Relaxed structures: Pm-3m PdCu3(100) on I4/mmm BaO2(001)

1 cell of PdCu3(100) on 1 of BaO2(001), with [001] along [100]; the film is strained by +3.4% and +3.4% in the plane and −4.8% along its normal. The learned potential PET-MAD placed the film on the substrate, for up to three pairs of terminations. DFT then relaxed up to 6 Å on each side of the interface, with the rest of the substrate held and the rest of the film rigid, and the same atoms of each slab alone.

The interface (6 Ba, 12 Cu, 12 O and 4 Pd atoms), relaxed in r2SCAN+rVV10:
34
Lattice="3.7904 0 0 0 3.7904 0 0 0 48" pbc="T T F"
O 3.787 3.781 7.369
Ba 1.89 1.881 8.127
O 3.784 3.783 8.863
O 1.892 1.896 10.766
Ba 3.787 3.784 11.508
O 1.895 1.895 12.245
O 0 0 14.161
Ba 1.895 1.895 14.906
O 0 0 15.651
O 1.895 1.895 17.568
Ba 0 0 18.312
O 1.895 1.895 19.058
O 0 0 20.974
Ba 1.894 1.896 21.779
O 3.79 0 22.44
O 1.893 1.898 24.6
Ba 3.788 0.003 24.969
O 3.756 0.055 27.69
Cu 1.861 0.056 28.383
Cu 3.755 1.95 28.384
Cu 1.859 1.952 30.235
Pd 3.754 0.057 30.289
Cu 1.859 0.057 32.003
Cu 3.754 1.952 32.003
Pd 3.754 0.057 33.744
Cu 1.859 1.952 33.744
Cu 1.859 0.057 35.488
Cu 3.754 1.952 35.488
Pd 3.754 0.056 37.207
Cu 1.856 1.952 37.206
Cu 1.857 0.06 38.946
Cu 3.747 1.952 38.946
Cu 1.852 1.953 40.538
Pd 3.75 0.058 40.695

The slab of I4/mmm BaO2(001) alone (6 Ba and 12 O atoms), relaxed in r2SCAN+rVV10:
18
Lattice="3.7904 0 0 0 3.7904 0 0 0 32" pbc="T T F"
O 3.787 3.781 6.759
Ba 1.89 1.881 7.518
O 3.784 3.783 8.253
O 1.892 1.896 10.156
Ba 3.787 3.784 10.898
O 1.895 1.895 11.635
O 0 0 13.551
Ba 1.895 1.895 14.296
O 0 0 15.041
O 1.895 1.895 16.958
Ba 0 0 17.703
O 1.895 1.895 18.448
O 0 0 20.364
Ba 1.895 1.894 21.108
O 0.001 0.001 21.843
O 1.896 1.898 23.765
Ba 0.001 0.001 24.482
O 1.897 1.897 25.255

The strained slab of Pm-3m PdCu3(100) alone (12 Cu and 4 Pd atoms), relaxed in r2SCAN+rVV10:
16
Lattice="3.7904 0 0 0 3.7904 0 0 0 25.6" pbc="T T F"
Cu 1.855 0.058 6.709
Cu 3.75 1.953 6.709
Pd 3.751 0.058 8.393
Cu 1.855 1.953 8.396
Cu 1.856 0.058 10.142
Cu 3.751 1.953 10.142
Pd 3.752 0.058 11.89
Cu 1.856 1.953 11.89
Cu 1.856 0.058 13.634
Cu 3.752 1.953 13.634
Pd 3.752 0.057 15.353
Cu 1.854 1.953 15.353
Cu 1.854 0.061 17.093
Cu 3.745 1.953 17.092
Cu 1.85 1.954 18.684
Pd 3.748 0.059 18.842
